Relaxed point defects in UNC (C2/m)

Each is one defect in a periodic cell, named by the atoms that it adds and removes. Nearby atoms may have rearranged, and its site needn't be the most stable one. Unless it was free, the lattice is the bulk crystal's, which may come from another functional.

Cu in place of one U atom (C32CuN32U31, net moment 4 μB), relaxed in r2SCAN:
96
Lattice="6.5011 -7.4864 -0.0239 13.0021 0 -0.0478 24.6195 0 12.8498" pbc="T T T"
C 9.216 -5.657 0.332
C 15.802 -5.76 0.397
C 6.029 -3.863 0.414
C 12.532 -3.858 0.382
C 2.766 -1.972 0.421
C 9.293 -2.039 0.446
C 12.504 -0.124 0.384
C 6.207 -0.391 0.493
U 13.766 -5.797 1.694
U 20.251 -5.804 1.677
U 10.515 -3.952 1.705
U 17.018 -3.89 1.696
U 13.748 -2.022 1.719
U 10.507 -0.179 1.727
U 7.259 -2.073 1.769
Cu 4.905 -0.189 2.212
N 14.813 -3.869 2.346
N 11.643 -5.713 2.35
N 18.061 -5.738 2.363
N 8.317 -3.888 2.408
N 18.173 -2.152 2.417
N 11.548 -2.002 2.394
N 8.328 -0.154 2.392
N 14.555 -0.139 2.41
N 23.51 -3.9 3.941
N 13.791 -5.758 3.986
N 20.257 -5.715 3.993
N 16.978 -3.882 3.989
N 13.763 -2.053 4.002
N 20.293 -2 3.986
N 10.511 -0.128 4.004
N 17.02 -0.163 4.072
U 18.051 -5.774 4.642
U 24.549 -5.818 4.583
U 14.801 -3.92 4.645
U 21.311 -3.922 4.641
U 18.044 -2.034 4.632
U 14.798 -0.171 4.611
U 21.313 -0.168 4.637
U 11.547 -2.057 4.664
C 22.519 -5.757 5.929
C 29.022 -5.748 5.906
C 19.273 -3.873 5.946
C 25.764 -3.894 5.912
C 16.011 -2.019 5.948
C 22.526 -2.003 5.931
C 12.762 -0.145 5.95
C 19.271 -0.124 5.943
C 24.849 -7.348 6.835
C 31.356 -7.34 6.795
C 21.6 -5.477 6.84
C 28.093 -5.481 6.811
C 18.34 -3.611 6.849
C 24.847 -3.598 6.821
C 21.598 -1.728 6.839
C 15.096 -1.724 6.858
U 22.805 -7.317 8.143
U 29.308 -7.318 8.118
U 26.056 -5.447 8.113
U 32.562 -5.443 8.111
U 22.808 -3.558 8.132
U 29.315 -3.569 8.117
U 19.554 -1.695 8.149
U 26.063 -1.692 8.133
N 27.097 -7.346 8.786
N 33.602 -7.346 8.768
N 23.841 -5.477 8.8
N 30.349 -5.476 8.783
N 20.59 -3.595 8.816
N 27.102 -3.605 8.777
N 23.858 -1.72 8.8
N 30.346 -1.726 8.779
N 29.3 -7.343 10.407
N 35.792 -7.337 10.402
N 26.071 -5.468 10.384
N 32.552 -5.474 10.376
N 29.313 -3.604 10.398
N 35.816 -3.582 10.36
N 26.068 -1.733 10.408
N 32.558 -1.712 10.408
U 40.115 -7.296 11.019
U 36.837 -5.419 11.016
U 27.096 -3.59 11.041
U 33.598 -3.552 11.041
U 33.6 -7.304 11.078
U 30.359 -5.435 11.058
U 23.854 -1.69 11.09
U 30.363 -1.691 11.078
C 41.328 -5.459 12.329
C 34.771 -5.389 12.31
C 38.095 -3.604 12.339
C 31.569 -7.342 12.37
C 37.875 -7.153 12.365
C 31.596 -3.618 12.372
C 28.316 -1.78 12.402
C 34.823 -1.743 12.378

Cu in place of one C atom (C31CuN32U32, net moment 0.7 μB), relaxed in r2SCAN:
96
Lattice="6.5011 -7.4864 -0.0239 13.0021 0 -0.0478 24.6195 0 12.8498" pbc="T T T"
C 9.279 -5.578 0.428
C 15.805 -5.606 0.412
C 12.522 -3.766 0.385
C 6.021 -3.721 0.409
C 9.304 -1.881 0.436
C 12.535 0 0.405
C 2.778 -1.908 0.452
U 13.772 -5.646 1.682
U 20.247 -5.578 1.676
U 10.504 -3.761 1.734
U 17.005 -3.726 1.71
U 13.745 -1.908 1.7
U 7.271 -1.841 1.705
U 10.523 0 1.74
U 3.837 0 1.945
N 14.806 -3.747 2.35
N 11.566 -5.682 2.417
N 18.067 -5.61 2.369
N 8.305 -3.74 2.374
N 11.566 -1.877 2.393
N 18.067 -1.805 2.393
N 8.311 0 2.384
N 14.74 0 2.419
N 13.768 -5.617 3.991
N 20.245 -5.594 3.983
N 23.537 -3.754 3.964
N 17.036 -3.732 3.988
N 13.744 -1.893 4.007
N 20.269 -1.869 3.967
N 10.533 0 4.017
N 16.953 0 4.045
U 18.079 -5.608 4.648
U 24.589 -5.602 4.647
U 14.821 -3.755 4.646
U 21.322 -3.732 4.622
U 21.334 0 4.635
U 11.578 -1.879 4.672
U 18.088 -1.885 4.671
U 14.777 0 4.714
C 29.069 -5.613 5.912
C 25.815 -3.746 5.935
C 22.568 -1.873 5.936
C 22.564 -5.6 5.955
C 19.314 -3.74 5.959
C 16.063 -1.886 5.979
C 12.765 0 6.002
C 19.307 0 5.956
C 21.587 -5.618 6.842
C 28.097 -5.62 6.809
C 18.336 -3.749 6.847
C 24.837 -3.737 6.823
C 21.596 -1.867 6.833
C 24.789 0 6.843
C 15.086 -1.869 6.866
C 18.339 0 6.855
U 26.094 -5.616 8.14
U 32.56 -5.619 8.109
U 29.312 -3.756 8.102
U 22.811 -3.731 8.126
U 26.059 -1.868 8.133
U 19.593 -1.871 8.164
U 16.324 0 8.18
U 22.79 0 8.164
N 23.896 -5.592 8.797
N 30.353 -5.633 8.779
N 20.645 -3.759 8.831
N 27.146 -3.727 8.807
N 23.852 -1.853 8.803
N 30.397 -1.894 8.773
N 20.61 0 8.825
N 27.118 0 8.806
N 26.116 -5.581 10.439
N 32.583 -5.624 10.406
N 29.356 -3.752 10.392
N 35.857 -3.735 10.368
N 26.082 -1.863 10.43
N 32.617 -1.905 10.415
N 22.776 0 10.444
N 29.367 0 10.37
U 36.971 -5.541 10.964
U 30.47 -1.945 10.988
U 30.372 -5.63 11.063
U 33.655 -3.795 11.08
U 27.154 -3.691 11.103
U 23.871 -1.857 11.087
U 27.116 0 11.061
U 33.579 0 11.153
C 38.118 -3.715 12.345
C 34.921 -5.742 12.427
C 41.389 -5.587 12.363
C 31.617 -3.771 12.369
C 34.888 -1.9 12.387
C 25.12 0 12.406
C 31.536 0 12.372
C 28.42 -1.744 12.451
Cu 29.604 0 12.585

Cu in place of one N atom (C32CuN31U32, net moment 3.2 μB), relaxed in r2SCAN:
96
Lattice="6.5011 -7.4864 -0.0239 13.0021 0 -0.0478 24.6195 0 12.8498" pbc="T T T"
C 6.074 -0.04 0.348
C 9.244 -5.603 0.355
C 15.772 -5.62 0.393
C 12.532 -3.765 0.416
C 6.027 -3.748 0.437
C 2.744 -1.943 0.383
C 9.276 -1.903 0.415
C 12.538 -0.022 0.408
U 4.017 -0.093 1.394
U 13.731 -5.654 1.73
U 20.239 -5.62 1.672
U 10.507 -3.753 1.729
U 16.99 -3.759 1.711
U 7.252 -1.887 1.747
U 13.779 -1.892 1.728
U 10.505 -0.019 1.728
N 18.039 -5.633 2.37
N 8.313 -3.768 2.417
N 14.824 -3.749 2.396
N 11.558 -1.879 2.396
N 17.985 -1.729 2.424
N 8.286 -0.017 2.42
N 11.448 -5.811 2.481
N 15.032 -0.02 2.482
Cu 22.656 -6.039 3.303
N 13.779 -5.607 4.036
N 20.21 -5.643 4.002
N 17.059 -3.744 4.003
N 23.567 -3.734 4.013
N 13.735 -1.899 4.024
N 20.258 -1.902 3.987
N 10.512 -0.014 4.03
U 21.337 -0.02 4.649
U 18.064 -5.643 4.654
U 21.322 -3.766 4.662
U 14.855 -3.736 4.681
U 18.132 -1.963 4.686
U 11.543 -1.878 4.68
U 24.749 -5.491 4.812
U 14.61 -0.075 4.819
C 22.633 -5.652 5.938
C 29.064 -5.623 5.926
C 19.3 -3.767 5.969
C 25.862 -3.688 5.985
C 16.095 -1.884 5.962
C 22.549 -1.882 5.957
C 12.715 -0.027 6.041
C 19.329 -0.017 5.956
C 21.614 -5.654 6.796
C 28.099 -5.621 6.829
C 18.328 -0.021 6.822
C 18.327 -3.749 6.87
C 24.868 -3.718 6.876
C 15.109 -1.867 6.859
C 21.582 -1.883 6.856
C 24.722 -0.019 6.874
U 32.557 -5.635 8.078
U 22.822 -3.762 8.145
U 29.317 -3.742 8.126
U 26.059 -1.874 8.115
U 26.077 -5.61 8.163
U 19.566 -1.894 8.166
U 16.326 -0.01 8.159
U 22.799 -0.01 8.164
N 23.877 -5.628 8.815
N 30.346 -5.621 8.78
N 20.631 -3.76 8.813
N 27.144 -3.739 8.81
N 23.853 -1.878 8.818
N 30.386 -1.885 8.791
N 20.625 -0.015 8.84
N 27.127 -0.013 8.778
N 26.095 -5.614 10.432
N 32.57 -5.623 10.38
N 35.839 -3.76 10.38
N 29.338 -3.749 10.403
N 26.065 -1.887 10.405
N 32.587 -1.894 10.39
N 22.826 -0.009 10.433
N 29.347 -0.015 10.396
U 36.902 -5.637 11.048
U 33.643 -3.769 11.047
U 27.128 -0.009 11.041
U 30.391 -5.616 11.061
U 27.148 -3.729 11.089
U 23.887 -1.889 11.091
U 30.396 -1.866 11.074
U 33.651 -0.01 11.053
C 34.866 -5.618 12.334
C 41.361 -5.617 12.349
C 28.361 -1.903 12.34
C 31.701 -0.015 12.335
C 38.116 -3.753 12.365
C 31.611 -3.748 12.382
C 34.862 -1.886 12.367
C 25.124 -0.013 12.409
